Relaxed structures from a DFT study of these cases:
- dichlorobis(cyclopentadienyl)hafnium adsorbed on a full inhibitor layer of aniline (bound by aniline → C6H6N* + ½ H2; 2.0 per nm²) on bare W(110)
- the reaction HfCp2Cl2 → C10H9Cl2Hf* + H* (by C-H scission; HfCp2Cl2 = dichlorobis(cyclopentadienyl)hafnium) at a full inhibitor layer of aniline (bound by aniline → C6H6N* + ½ H2; 2.0 per nm²) on bare W(110)
- the reaction [C6H5N]H* + HfCp2Cl2 → [C6H5N]Hf(C5H5)2Cl* + HCl (HfCp2Cl2 = dichlorobis(cyclopentadienyl)hafnium) at a full inhibitor layer of aniline (bound by aniline → C6H6N* + ½ H2; 2.0 per nm²) on bare W(110)
- dichlorobis(cyclopentadienyl)hafnium adsorbed on a full inhibitor layer of aniline (bound by aniline → C6H6N* + ½ H2; 2.0 per nm²), less one molecule per cell, on bare W(110)
- the reaction HfCp2Cl2 → Hf(C5H5)2Cl* + Cl* (HfCp2Cl2 = dichlorobis(cyclopentadienyl)hafnium) at a full inhibitor layer of aniline (bound by aniline → C6H6N* + ½ H2; 2.0 per nm²), less one molecule per cell, on bare W(110)

They can include metastable forms and reference structures, such as a clean host or a free molecule. Learned potentials proposed many of the starting structures, and made any amorphous part.

A slab (C28Cl2H28HfN3W84), relaxed in r2SCAN+rVV10 with the first 42 atoms held:
146
Lattice="12.9382 0 0 -5.9863 11.47 0 0 0 27.5" pbc="T T F"
W 3.862 0.273 6
W 11.586 0.819 6
W 6.373 1.365 6
W 1.159 1.912 6
W 8.883 2.458 6
W 3.669 3.004 6
W -1.545 3.55 6
W 6.179 4.096 6
W 0.965 4.643 6
W 8.69 5.189 6
W 3.476 5.735 6
W -1.738 6.281 6
W 5.986 6.827 6
W 0.772 7.374 6
W 8.497 7.92 6
W 3.283 8.466 6
W -1.931 9.012 6
W 5.793 9.558 6
W 0.579 10.104 6
W -4.635 10.651 6
W 3.09 11.197 6
W 0 0 8.235
W 7.724 0.546 8.235
W 2.51 1.092 8.235
W 10.235 1.639 8.235
W 5.021 2.185 8.235
W -0.193 2.731 8.235
W 7.531 3.277 8.235
W 2.317 3.823 8.235
W 10.042 4.37 8.235
W 4.828 4.916 8.235
W -0.386 5.462 8.235
W 7.338 6.008 8.235
W 2.124 6.554 8.235
W -3.09 7.101 8.235
W 4.635 7.647 8.235
W -0.579 8.193 8.235
W 7.145 8.739 8.235
W 1.931 9.285 8.235
W -3.283 9.832 8.235
W 4.441 10.378 8.235
W -0.772 10.924 8.235
W 6.375 1.342 10.443
W 8.873 2.477 10.44
W -1.714 6.272 10.446
W 8.479 7.947 10.447
W 3.852 0.261 10.498
W 11.59 0.832 10.478
W 1.174 1.907 10.506
W 3.689 3.009 10.508
W -1.563 3.544 10.479
W 6.182 4.082 10.467
W 0.943 4.63 10.451
W 8.692 5.214 10.457
W 3.478 5.724 10.479
W 5.964 6.815 10.485
W 0.779 7.388 10.46
W 3.296 8.485 10.475
W -1.955 8.995 10.484
W 5.795 9.58 10.493
W 0.572 10.084 10.472
W -4.636 10.665 10.479
W 3.097 11.2 10.479
W 7.509 3.279 12.533
W 7.678 0.54 12.573
W -0.426 5.449 12.632
W 7.374 5.967 12.65
W 2.145 6.583 12.571
W -3.099 7.004 12.61
W 4.686 7.635 12.649
W 7.161 8.717 12.594
W -0.739 10.873 12.596
W 2.563 1.051 12.712
W 10.161 1.651 12.701
W 5.037 2.138 12.684
W 2.234 3.925 12.713
W 10.081 4.372 12.708
W -0.522 8.154 12.672
W 1.973 9.282 12.704
W 4.488 10.379 12.679
W 0.03 0.022 12.755
W -0.185 2.751 12.751
W 4.957 4.891 12.824
W -3.271 9.862 12.802
N 3.764 1.867 14.4
N -0.539 6.862 14.399
N 9.966 3.081 14.453
C 8.667 7.122 14.528
C 3.775 3.282 14.63
C 2.597 5.447 14.572
C 3.978 6.07 14.576
C -1.825 7.429 14.604
C -4.405 8.606 14.59
C 10.952 2.115 14.738
C -2.956 6.538 14.741
C 5.51 11.147 14.734
C 10.481 0.737 14.8
C 2.512 3.985 14.822
C 0.346 1.406 14.888
C -0.591 2.512 14.905
H 9.087 2.878 14.922
H 7.819 6.522 14.901
H 4.018 7.142 14.854
C -1.958 8.856 14.889
C 12.885 0.03 14.963
C 5.026 3.897 15.007
H 7.56 8.949 14.973
C -3.267 9.422 15.004
C 5.101 5.299 15.08
H 1.836 5.999 15.134
H 0.147 7.133 15.1
H 5.223 10.158 15.103
H 4.13 1.321 15.176
H 1.356 1.613 15.223
H -2.816 5.563 15.196
H 9.572 0.518 15.349
H 7.607 1.001 15.339
H 5.852 3.273 15.334
Cl 2.136 9.273 15.328
H -1.125 9.334 15.389
H -0.376 3.383 15.518
H 5.954 5.794 15.522
H -5.38 10.808 15.464
H 1.818 3.617 15.572
H -3.41 10.299 15.624
H -0.637 11.154 15.639
C 7.142 0.798 16.299
C 5.909 0.118 16.456
H 4.449 8.693 16.94
Hf 1.681 10.167 17.548
C 7.595 1.18 17.578
H 4.635 11.292 17.565
C 5.592 0.089 17.831
H 8.508 1.714 17.793
C 3.998 9.169 17.798
Cl 0.047 8.458 18.052
C 4.08 10.546 18.118
H -1.253 11.08 18.274
C 6.64 0.727 18.532
H 2.875 7.504 18.744
C 3.174 8.54 18.748
C 3.332 10.755 19.304
H 6.691 0.867 19.601
C 2.752 9.524 19.683
H 9.204 0.225 19.82
H 2.103 9.355 20.528

A slab (C28Cl2H28HfN3W84), relaxed in r2SCAN+rVV10 with the first 42 atoms held:
146
Lattice="12.9382 0 0 -5.9863 11.47 0 0 0 27.5" pbc="T T F"
W 3.862 0.273 6
W 11.586 0.819 6
W 6.373 1.365 6
W 1.159 1.912 6
W 8.883 2.458 6
W 3.669 3.004 6
W -1.545 3.55 6
W 6.179 4.096 6
W 0.965 4.643 6
W 8.69 5.189 6
W 3.476 5.735 6
W -1.738 6.281 6
W 5.986 6.827 6
W 0.772 7.374 6
W 8.497 7.92 6
W 3.283 8.466 6
W -1.931 9.012 6
W 5.793 9.558 6
W 0.579 10.104 6
W -4.635 10.651 6
W 3.09 11.197 6
W 0 0 8.235
W 7.724 0.546 8.235
W 2.51 1.092 8.235
W 10.235 1.639 8.235
W 5.021 2.185 8.235
W -0.193 2.731 8.235
W 7.531 3.277 8.235
W 2.317 3.823 8.235
W 10.042 4.37 8.235
W 4.828 4.916 8.235
W -0.386 5.462 8.235
W 7.338 6.008 8.235
W 2.124 6.554 8.235
W -3.09 7.101 8.235
W 4.635 7.647 8.235
W -0.579 8.193 8.235
W 7.145 8.739 8.235
W 1.931 9.285 8.235
W -3.283 9.832 8.235
W 4.441 10.378 8.235
W -0.772 10.924 8.235
W 6.376 1.34 10.448
W 8.872 2.476 10.439
W -1.714 6.273 10.447
W 3.852 0.261 10.501
W 11.59 0.832 10.475
W 1.174 1.908 10.505
W 3.689 3.008 10.508
W -1.561 3.546 10.478
W 6.182 4.081 10.468
W 0.942 4.63 10.452
W 8.692 5.215 10.459
W 3.478 5.722 10.479
W 5.964 6.814 10.487
W 0.781 7.387 10.457
W 8.48 7.947 10.45
W 3.296 8.484 10.474
W -1.955 8.994 10.481
W 5.794 9.579 10.492
W 0.572 10.085 10.474
W -4.639 10.666 10.475
W 3.096 11.2 10.478
W 7.508 3.277 12.532
W 7.682 0.535 12.586
W -0.428 5.453 12.636
W 2.148 6.576 12.568
W -3.1 7.004 12.62
W 4.686 7.634 12.649
W 7.157 8.719 12.596
W -0.734 10.871 12.605
W 2.56 1.053 12.71
W 10.163 1.654 12.685
W 5.035 2.136 12.69
W 2.233 3.92 12.716
W 10.081 4.374 12.7
W 7.375 5.97 12.654
W -0.517 8.155 12.658
W 1.981 9.282 12.704
W 4.484 10.375 12.674
W 0.023 0.026 12.756
W -0.186 2.754 12.751
W 4.958 4.889 12.823
W -3.275 9.865 12.793
N 3.761 1.85 14.41
N 9.934 3.088 14.443
N -0.533 6.894 14.394
C 3.775 3.265 14.644
C 2.601 5.437 14.575
C 3.981 6.061 14.578
C 8.677 7.151 14.55
C -1.814 7.474 14.601
C -4.401 8.635 14.59
C 10.908 2.116 14.743
C 5.471 11.153 14.727
C 10.441 0.741 14.796
C 2.515 3.974 14.827
C -2.941 6.588 14.767
C -1.948 8.917 14.843
C 0.307 1.409 14.892
C -0.633 2.512 14.905
H 9.044 2.879 14.89
H 7.835 6.553 14.935
H 4.025 7.132 14.858
C 12.847 0.033 14.96
C 5.028 3.883 15.007
H 7.564 8.977 14.973
C -3.266 9.465 14.986
C 5.106 5.287 15.077
H 1.836 5.989 15.132
H 0.154 7.158 15.097
H 5.182 10.158 15.081
H 4.138 1.295 15.175
H 1.314 1.618 15.232
H -2.788 5.612 15.215
H 9.501 0.514 15.289
H 5.858 3.262 15.326
H -1.109 9.432 15.301
Cl 2.122 9.112 15.354
H 6.746 0.3 15.531
H -0.419 3.385 15.515
H 5.96 5.78 15.519
H -5.426 10.814 15.477
H 1.813 3.608 15.571
H -3.413 10.347 15.598
C 6.717 0.219 16.615
H 4.651 9.104 16.993
H -1.25 10.741 16.988
H 8.707 1.016 17.245
H 3.226 6.87 17.428
C -0.329 11.153 17.372
C 7.756 0.578 17.512
Hf 1.607 9.574 17.686
Cl -0.209 7.984 17.819
C 4.016 8.914 17.845
C 3.268 7.732 18.078
C 0.041 11.185 18.743
C 7.314 0.29 18.827
C 3.757 9.813 18.899
H 4.176 10.802 19.003
C 2.564 7.896 19.291
H -0.56 10.832 19.568
H 7.87 0.469 19.734
H 1.884 7.183 19.726
C 2.845 9.186 19.793
H 2.452 9.609 20.705

A slab (C18H18N3W84), relaxed in r2SCAN+rVV10 with the first 42 atoms held:
123
Lattice="12.9382 0 0 -5.9863 11.47 0 0 0 22.5" pbc="T T F"
W 3.862 0.273 6
W 11.586 0.819 6
W 6.373 1.365 6
W 1.159 1.912 6
W 8.883 2.458 6
W 3.669 3.004 6
W -1.545 3.55 6
W 6.179 4.096 6
W 0.965 4.643 6
W 8.69 5.189 6
W 3.476 5.735 6
W -1.738 6.281 6
W 5.986 6.827 6
W 0.772 7.374 6
W 8.497 7.92 6
W 3.283 8.466 6
W -1.931 9.012 6
W 5.793 9.558 6
W 0.579 10.104 6
W -4.635 10.651 6
W 3.09 11.197 6
W 0 0 8.235
W 7.724 0.546 8.235
W 2.51 1.092 8.235
W 10.235 1.639 8.235
W 5.021 2.185 8.235
W -0.193 2.731 8.235
W 7.531 3.277 8.235
W 2.317 3.823 8.235
W 10.042 4.37 8.235
W 4.828 4.916 8.235
W -0.386 5.462 8.235
W 7.338 6.008 8.235
W 2.124 6.554 8.235
W -3.09 7.101 8.235
W 4.635 7.647 8.235
W -0.579 8.193 8.235
W 7.145 8.739 8.235
W 1.931 9.285 8.235
W -3.283 9.832 8.235
W 4.441 10.378 8.235
W -0.772 10.924 8.235
W 3.465 5.743 10.446
W 3.294 8.477 10.447
W 3.853 0.269 10.486
W 11.6 0.826 10.458
W 6.391 1.365 10.463
W 1.166 1.898 10.462
W 8.885 2.484 10.471
W 3.669 3.015 10.473
W -1.56 3.548 10.487
W 6.177 4.088 10.469
W 0.949 4.618 10.48
W 8.678 5.197 10.496
W -1.73 6.254 10.499
W 5.978 6.824 10.474
W 0.774 7.359 10.459
W 8.487 7.935 10.476
W -1.953 8.981 10.464
W 5.806 9.577 10.487
W 0.57 10.09 10.458
W -4.63 10.663 10.463
W 3.094 11.21 10.475
W 7.722 0.499 12.593
W 2.331 3.865 12.613
W 2.162 6.584 12.567
W 4.638 7.684 12.622
W 7.12 8.751 12.631
W 1.981 9.29 12.615
W -0.731 10.828 12.598
W 0.005 0.063 12.72
W 2.521 1.079 12.68
W 10.228 1.586 12.669
W 5.023 2.118 12.66
W -0.146 2.775 12.721
W 7.505 3.268 12.734
W 4.802 4.981 12.699
W -0.372 5.496 12.725
W 7.319 6.003 12.667
W -3.144 6.994 12.704
W -0.523 8.185 12.654
W -3.318 9.869 12.722
W 4.424 10.353 12.662
W 10.063 4.316 12.819
N 3.872 1.356 14.425
N -0.499 7.012 14.436
C 11.064 0.223 14.603
C 4.053 3.779 14.637
C -1.74 7.687 14.623
C -4.31 8.895 14.631
C 6.313 4.767 14.658
C -1.816 9.162 14.747
C 10.304 1.456 14.846
C 4.669 2.465 14.775
C 11.024 2.701 14.762
N 10.341 3.924 14.826
C 8.756 7.436 14.78
C 12.51 0.189 14.875
H 4.233 0.505 14.85
C 0.241 1.46 14.889
C 6.104 2.326 14.853
C -0.459 2.724 14.897
C 6.988 3.473 14.897
H 2.993 3.83 14.944
C 4.881 4.937 14.88
C -2.883 6.88 14.916
C -3.145 9.738 14.907
H 4.544 10.768 14.907
H 6.889 5.626 15.001
H 7.685 9.3 15.006
H 0.244 7.292 15.066
H 6.49 1.363 15.18
H 9.339 1.424 15.339
H 1.26 1.478 15.26
H -2.704 5.905 15.342
H 7.945 6.94 15.293
H -0.993 9.666 15.251
H -0.04 3.56 15.448
H 9.501 3.844 15.391
H 4.486 5.804 15.39
H -3.263 10.628 15.513
H 6.911 10.878 15.523
H 7.76 3.456 15.666

A slab (C28Cl2H28HfN3W84), relaxed in r2SCAN+rVV10 with the first 42 atoms held:
146
Lattice="12.9382 0 0 -5.9863 11.47 0 0 0 27.5" pbc="T T F"
W 3.862 0.273 6
W 11.586 0.819 6
W 6.373 1.365 6
W 1.159 1.912 6
W 8.883 2.458 6
W 3.669 3.004 6
W -1.545 3.55 6
W 6.179 4.096 6
W 0.965 4.643 6
W 8.69 5.189 6
W 3.476 5.735 6
W -1.738 6.281 6
W 5.986 6.827 6
W 0.772 7.374 6
W 8.497 7.92 6
W 3.283 8.466 6
W -1.931 9.012 6
W 5.793 9.558 6
W 0.579 10.104 6
W -4.635 10.651 6
W 3.09 11.197 6
W 0 0 8.235
W 7.724 0.546 8.235
W 2.51 1.092 8.235
W 10.235 1.639 8.235
W 5.021 2.185 8.235
W -0.193 2.731 8.235
W 7.531 3.277 8.235
W 2.317 3.823 8.235
W 10.042 4.37 8.235
W 4.828 4.916 8.235
W -0.386 5.462 8.235
W 7.338 6.008 8.235
W 2.124 6.554 8.235
W -3.09 7.101 8.235
W 4.635 7.647 8.235
W -0.579 8.193 8.235
W 7.145 8.739 8.235
W 1.931 9.285 8.235
W -3.283 9.832 8.235
W 4.441 10.378 8.235
W -0.772 10.924 8.235
W 3.849 0.263 10.488
W 11.583 0.831 10.473
W 6.387 1.354 10.455
W 1.16 1.888 10.467
W 8.868 2.483 10.454
W 3.667 3.004 10.465
W -1.556 3.557 10.486
W 6.171 4.087 10.467
W 0.957 4.619 10.498
W 8.676 5.191 10.486
W 3.468 5.737 10.459
W -1.723 6.274 10.467
W 5.974 6.818 10.472
W 0.777 7.349 10.484
W 8.484 7.933 10.465
W 3.295 8.48 10.461
W -1.951 8.985 10.469
W 5.798 9.589 10.492
W 0.573 10.089 10.451
W -4.635 10.657 10.471
W 3.093 11.22 10.484
W 7.717 0.494 12.598
W 2.295 3.813 12.605
W 2.2 6.616 12.612
W 4.652 7.672 12.616
W -0.5 8.191 12.634
W 7.128 8.717 12.61
W 1.979 9.28 12.618
W -0.733 10.828 12.589
W 2.54 1.066 12.685
W 10.186 1.652 12.7
W 5.034 2.114 12.657
W -0.193 2.706 12.714
W 7.468 3.252 12.694
W 10.108 4.378 12.684
W 4.816 4.944 12.71
W 7.324 6.001 12.667
W -3.139 6.985 12.68
W -3.312 9.832 12.747
W 4.477 10.388 12.717
W 0.02 0.017 12.752
W -0.405 5.471 12.791
N 4.007 1.227 14.415
N 10.053 3.149 14.434
N -0.615 7.08 14.402
C 6.337 4.722 14.639
Cl 1.516 5.271 14.613
C -1.88 7.673 14.607
C -4.429 8.811 14.595
C 11.03 2.185 14.716
C 4.165 3.62 14.746
C 8.646 7.341 14.716
H 4.364 0.369 14.835
C 10.519 0.829 14.829
C 6.258 2.248 14.787
C 4.812 2.333 14.783
C -1.989 9.127 14.799
C 5.519 11.213 14.762
C 0.392 1.447 14.912
C -0.512 2.572 14.887
H 9.179 2.943 14.9
C 7.059 3.454 14.87
C 4.91 4.826 14.911
C -2.981 6.805 14.895
H 7.53 9.165 14.94
C -0.035 0.086 14.972
H 6.887 5.586 14.996
C -3.303 9.671 14.958
H 6.694 1.31 15.129
H 3.129 3.587 15.061
H 0.099 7.317 15.104
H 1.409 1.638 15.243
H 5.229 10.246 15.183
H -2.805 5.831 15.331
H 7.842 6.859 15.254
H -1.147 9.638 15.26
H 9.607 0.675 15.398
H 4.491 5.673 15.438
H -0.288 3.44 15.499
H -3.438 10.584 15.524
H -5.379 10.868 15.497
H 2.727 10.087 15.572
H 7.81 3.493 15.66
H 2.85 7.439 15.658
C 2.901 8.088 16.521
C 2.896 9.507 16.472
H -0.56 6.1 16.884
H -2.177 8.214 17.313
Cl -0.072 10.947 17.261
C -0.516 6.779 17.723
Hf 0.901 8.79 17.746
C 3.062 10.003 17.778
C 3.085 7.712 17.879
C -1.405 7.86 17.98
H 3.042 11.044 18.065
H 3.178 6.704 18.247
C 3.147 8.898 18.667
C 0.358 6.677 18.839
H 1.119 5.926 18.973
C -1.067 8.428 19.221
H 3.313 8.949 19.733
H -1.527 9.303 19.655
C 0.045 7.724 19.753
H 0.509 7.896 20.712

A slab (C28Cl2H28HfN3W84), relaxed in r2SCAN+rVV10 with the first 42 atoms held:
146
Lattice="12.9382 0 0 -5.9863 11.47 0 0 0 27.5" pbc="T T F"
W 3.862 0.273 6
W 11.586 0.819 6
W 6.373 1.365 6
W 1.159 1.912 6
W 8.883 2.458 6
W 3.669 3.004 6
W -1.545 3.55 6
W 6.179 4.096 6
W 0.965 4.643 6
W 8.69 5.189 6
W 3.476 5.735 6
W -1.738 6.281 6
W 5.986 6.827 6
W 0.772 7.374 6
W 8.497 7.92 6
W 3.283 8.466 6
W -1.931 9.012 6
W 5.793 9.558 6
W 0.579 10.104 6
W -4.635 10.651 6
W 3.09 11.197 6
W 0 0 8.235
W 7.724 0.546 8.235
W 2.51 1.092 8.235
W 10.235 1.639 8.235
W 5.021 2.185 8.235
W -0.193 2.731 8.235
W 7.531 3.277 8.235
W 2.317 3.823 8.235
W 10.042 4.37 8.235
W 4.828 4.916 8.235
W -0.386 5.462 8.235
W 7.338 6.008 8.235
W 2.124 6.554 8.235
W -3.09 7.101 8.235
W 4.635 7.647 8.235
W -0.579 8.193 8.235
W 7.145 8.739 8.235
W 1.931 9.285 8.235
W -3.283 9.832 8.235
W 4.441 10.378 8.235
W -0.772 10.924 8.235
W 0.942 4.63 10.445
W 8.691 5.212 10.449
W -1.713 6.274 10.445
W 8.481 7.947 10.442
W 3.855 0.262 10.497
W 11.59 0.831 10.476
W 6.376 1.343 10.454
W 1.175 1.905 10.505
W 8.857 2.455 10.462
W 3.689 3.012 10.501
W -1.565 3.544 10.47
W 6.18 4.085 10.459
W 3.475 5.726 10.472
W 5.962 6.818 10.479
W 0.774 7.387 10.455
W 3.296 8.491 10.475
W -1.949 8.999 10.486
W 5.8 9.583 10.486
W 0.592 10.105 10.496
W -4.632 10.662 10.475
W 3.102 11.201 10.493
W 7.494 3.289 12.536
W 5.02 2.163 12.644
W -0.424 5.448 12.627
W 7.366 5.975 12.641
W 2.151 6.575 12.561
W -3.105 7.01 12.593
W 4.682 7.629 12.644
W 7.159 8.72 12.589
W -0.761 10.866 12.594
W 2.557 1.058 12.704
W 10.186 1.667 12.686
W -0.179 2.762 12.742
W 2.231 3.929 12.715
W 10.078 4.381 12.693
W -0.526 8.153 12.675
W 1.974 9.263 12.702
W 4.535 10.364 12.683
W 0.03 0.024 12.754
W 7.651 0.568 12.81
W 4.951 4.9 12.82
W -3.284 9.854 12.803
H 2.833 10.639 13.629
N 3.747 1.882 14.36
N 9.998 3.095 14.419
N -0.565 6.826 14.388
C 8.639 7.101 14.498
C 3.762 3.291 14.605
C 2.594 5.451 14.57
C 3.975 6.073 14.58
C -1.855 7.38 14.603
C -4.427 8.587 14.586
C 10.997 2.144 14.717
C -2.991 6.492 14.71
C 5.559 11.177 14.72
C 10.534 0.767 14.763
C 2.504 3.993 14.822
C 0.384 1.432 14.882
C -0.551 2.54 14.904
H 9.116 2.886 14.873
H 7.784 6.497 14.858
H 4.018 7.141 14.868
C -1.987 8.79 14.925
H -0.689 10.907 14.933
C -0.009 0.054 14.961
C 7.157 0.694 15.03
C 5.021 3.895 14.986
H 7.546 8.931 14.985
C -3.28 9.382 15.013
H 4.133 1.328 15.12
C 5.095 5.296 15.078
H 1.834 6.008 15.125
H 0.121 7.1 15.089
H 5.264 10.186 15.078
H 1.395 1.638 15.212
H -2.868 5.514 15.162
H 9.603 0.538 15.259
H 5.841 3.266 15.314
Cl 1.924 8.899 15.413
C 5.924 0.123 15.501
H -0.333 3.412 15.514
H 5.948 5.786 15.524
H -1.16 9.243 15.453
H -5.337 10.833 15.465
H 1.816 3.624 15.578
H -3.412 10.252 15.645
C 7.603 1.431 16.183
H 8.529 1.979 16.288
C 5.553 0.619 16.779
H 4.434 9.431 16.982
Hf 1.51 10.62 17.129
C 6.621 1.418 17.224
H 4.667 0.364 17.339
H 10.299 0.605 17.402
C 3.843 9.927 17.736
C 3.76 11.322 17.942
Cl -0.276 9.315 18.112
H 6.672 1.955 18.16
H 2.784 8.232 18.719
C 2.982 9.291 18.659
C 8.842 0.078 19.014
H 8.582 1.038 19.431
C 2.384 10.294 19.457
H 1.656 10.128 20.235

A slab (C28ClH27HfN3W84), relaxed in r2SCAN+rVV10 with the first 42 atoms held:
144
Lattice="12.9382 0 0 -5.9863 11.47 0 0 0 27.5" pbc="T T F"
W 3.862 0.273 6
W 11.586 0.819 6
W 6.373 1.365 6
W 1.159 1.912 6
W 8.883 2.458 6
W 3.669 3.004 6
W -1.545 3.55 6
W 6.179 4.096 6
W 0.965 4.643 6
W 8.69 5.189 6
W 3.476 5.735 6
W -1.738 6.281 6
W 5.986 6.827 6
W 0.772 7.374 6
W 8.497 7.92 6
W 3.283 8.466 6
W -1.931 9.012 6
W 5.793 9.558 6
W 0.579 10.104 6
W -4.635 10.651 6
W 3.09 11.197 6
W 0 0 8.235
W 7.724 0.546 8.235
W 2.51 1.092 8.235
W 10.235 1.639 8.235
W 5.021 2.185 8.235
W -0.193 2.731 8.235
W 7.531 3.277 8.235
W 2.317 3.823 8.235
W 10.042 4.37 8.235
W 4.828 4.916 8.235
W -0.386 5.462 8.235
W 7.338 6.008 8.235
W 2.124 6.554 8.235
W -3.09 7.101 8.235
W 4.635 7.647 8.235
W -0.579 8.193 8.235
W 7.145 8.739 8.235
W 1.931 9.285 8.235
W -3.283 9.832 8.235
W 4.441 10.378 8.235
W -0.772 10.924 8.235
W 8.483 7.946 10.445
W 3.869 0.276 10.506
W 11.589 0.833 10.477
W 6.369 1.346 10.461
W 1.177 1.904 10.481
W 8.871 2.477 10.451
W 3.693 3.004 10.482
W -1.562 3.547 10.476
W 6.172 4.061 10.473
W 0.956 4.632 10.473
W 8.689 5.209 10.456
W 3.47 5.729 10.451
W -1.711 6.272 10.458
W 5.975 6.824 10.46
W 0.77 7.367 10.473
W 3.282 8.476 10.475
W -1.948 8.996 10.489
W 5.79 9.589 10.477
W 0.57 10.088 10.472
W -4.636 10.655 10.467
W 3.098 11.212 10.474
W 7.683 0.527 12.604
W 2.535 1.08 12.609
W 7.506 3.28 12.552
W 7.36 5.967 12.624
W -3.103 7.001 12.609
W 4.696 7.699 12.621
W 7.158 8.723 12.59
W 1.964 9.304 12.614
W -0.755 10.916 12.613
W 10.156 1.657 12.71
W -0.176 2.722 12.732
W 2.296 3.819 12.714
W 10.094 4.368 12.711
W 4.862 4.951 12.662
W -0.405 5.454 12.653
W 2.176 6.543 12.689
W -0.507 8.175 12.691
W 4.451 10.385 12.701
W 6.951 11.458 12.738
W -3.285 9.84 12.798
W 5.008 2.211 12.939
N 10.041 3.099 14.443
N -0.588 6.881 14.401
C 4.067 6.359 14.535
C 8.617 7.105 14.516
C -1.881 7.427 14.62
C -4.465 8.592 14.589
C 11.036 2.136 14.709
C 4.107 3.87 14.709
C -3.003 6.525 14.742
C 10.522 0.773 14.813
C 0.402 1.349 14.811
C 4.829 5.13 14.806
C 1.949 5.158 14.829
C 2.627 6.433 14.838
H 4.623 7.287 14.807
C 5.508 11.152 14.764
C -0.494 2.505 14.876
N 4.798 2.648 14.947
C 2.64 3.882 14.854
H 7.775 6.503 14.904
C -2.029 8.845 14.918
C 6.905 11.465 14.945
H 9.198 2.956 14.997
H 7.502 8.923 14.985
C -3.33 9.408 15.014
H 7.528 0.8 15.106
H 1.431 1.509 15.125
H 0.108 7.128 15.099
H -1.003 11.45 15.129
H 0.936 5.129 15.212
H -2.871 5.554 15.207
H 5.194 10.179 15.15
H 5.769 5.16 15.342
H 9.611 0.612 15.378
H -1.188 9.359 15.367
H -5.382 10.76 15.436
H 2.217 3.104 15.477
H 2.275 7.233 15.484
H -0.252 3.321 15.553
H -3.476 10.304 15.606
C 5.624 0.081 15.999
C 6.961 0.525 15.987
Cl 7.598 3.746 16.551
Hf 5.581 2.373 16.869
H 3.52 4.888 16.973
C 7.392 0.663 17.329
C -0.772 11.431 17.345
H 2.482 2.497 17.639
H 8.359 1.018 17.651
C 3.941 4.188 17.674
H -1.749 11.118 17.684
C 3.399 2.923 18.018
C 6.318 0.31 18.167
H 5.79 5.215 18.336
C 5.125 4.37 18.408
C 4.237 2.35 19.001
H 6.328 0.326 19.246
C 5.32 3.229 19.224
H 4.079 1.4 19.486
H 6.151 3.063 19.894

A slab (C22Cl2H22HfN2W84), relaxed in r2SCAN+rVV10 with the first 42 atoms held:
133
Lattice="12.9382 0 0 -5.9863 11.47 0 0 0 27.5" pbc="T T F"
W 3.862 0.273 6
W 11.586 0.819 6
W 6.373 1.365 6
W 1.159 1.912 6
W 8.883 2.458 6
W 3.669 3.004 6
W -1.545 3.55 6
W 6.179 4.096 6
W 0.965 4.643 6
W 8.69 5.189 6
W 3.476 5.735 6
W -1.738 6.281 6
W 5.986 6.827 6
W 0.772 7.374 6
W 8.497 7.92 6
W 3.283 8.466 6
W -1.931 9.012 6
W 5.793 9.558 6
W 0.579 10.104 6
W -4.635 10.651 6
W 3.09 11.197 6
W 0 0 8.235
W 7.724 0.546 8.235
W 2.51 1.092 8.235
W 10.235 1.639 8.235
W 5.021 2.185 8.235
W -0.193 2.731 8.235
W 7.531 3.277 8.235
W 2.317 3.823 8.235
W 10.042 4.37 8.235
W 4.828 4.916 8.235
W -0.386 5.462 8.235
W 7.338 6.008 8.235
W 2.124 6.554 8.235
W -3.09 7.101 8.235
W 4.635 7.647 8.235
W -0.579 8.193 8.235
W 7.145 8.739 8.235
W 1.931 9.285 8.235
W -3.283 9.832 8.235
W 4.441 10.378 8.235
W -0.772 10.924 8.235
W 6.376 1.34 10.443
W 8.87 2.476 10.436
W 3.861 0.284 10.488
W 11.597 0.826 10.474
W 1.169 1.905 10.506
W 3.679 3.011 10.508
W -1.564 3.544 10.475
W 6.184 4.079 10.458
W 0.937 4.637 10.451
W 8.697 5.21 10.464
W 3.466 5.727 10.479
W -1.744 6.291 10.472
W 5.966 6.814 10.486
W 0.77 7.382 10.454
W 8.492 7.917 10.465
W 3.29 8.474 10.482
W -1.932 9.001 10.484
W 5.799 9.572 10.501
W 0.578 10.092 10.465
W -4.621 10.663 10.472
W 3.102 11.204 10.47
W 7.5 3.248 12.516
W 7.705 0.53 12.599
W -0.434 5.467 12.588
W 7.382 5.985 12.623
W 2.095 6.59 12.604
W 7.159 8.712 12.587
W 1.972 9.293 12.598
W -3.286 9.824 12.618
W -0.716 10.891 12.617
W 2.555 1.058 12.706
W 10.171 1.652 12.669
W 5.027 2.141 12.691
W 2.229 3.92 12.716
W 10.083 4.368 12.675
W -3.042 7.144 12.747
W 4.673 7.63 12.666
W -0.611 8.148 12.719
W 4.455 10.376 12.715
W -0.178 2.729 12.752
W 4.963 4.885 12.786
W -5.961 11.45 12.773
N 3.769 1.813 14.422
N 9.95 3.087 14.413
C 2.725 5.42 14.549
C 4.105 6.026 14.554
C 10.915 2.104 14.71
C 3.825 3.221 14.658
C 5.419 11.134 14.746
C 10.41 0.739 14.783
C 2.585 3.967 14.822
H 4.158 7.097 14.846
C 0.294 1.356 14.916
C -0.619 2.48 14.896
H 9.066 2.895 14.879
Cl 9.034 6.167 14.935
Cl -0.327 9.478 14.867
C 5.104 3.821 14.957
C 5.234 5.23 15.01
H -0.078 5.33 14.978
H -3.339 10.604 15.04
C 6.81 11.469 14.979
H 1.972 6.015 15.069
H 5.12 10.156 15.136
H 4.183 1.239 15.152
H 5.931 3.181 15.248
H 9.474 0.556 15.305
H 1.301 1.547 15.269
H 6.118 5.701 15.421
H -0.395 3.316 15.55
H 7.829 8.631 15.463
H -5.495 10.76 15.479
H 1.877 3.63 15.576
Hf -2.095 7.791 15.826
C -0.427 5.859 15.86
C -3.369 9.936 15.903
H 1.057 7.506 16.107
C -4.32 8.926 16.142
H -2.188 4.651 16.461
C 0.207 6.96 16.485
C -1.514 5.466 16.676
C -2.48 9.966 17.013
H -1.644 10.637 17.139
C -4.02 8.317 17.381
C -0.488 7.249 17.675
C -1.557 6.324 17.793
H 8.379 7.496 17.828
C -2.906 8.989 17.932
H -0.238 8.036 18.37
H -2.271 6.271 18.6
H -2.443 8.771 18.881
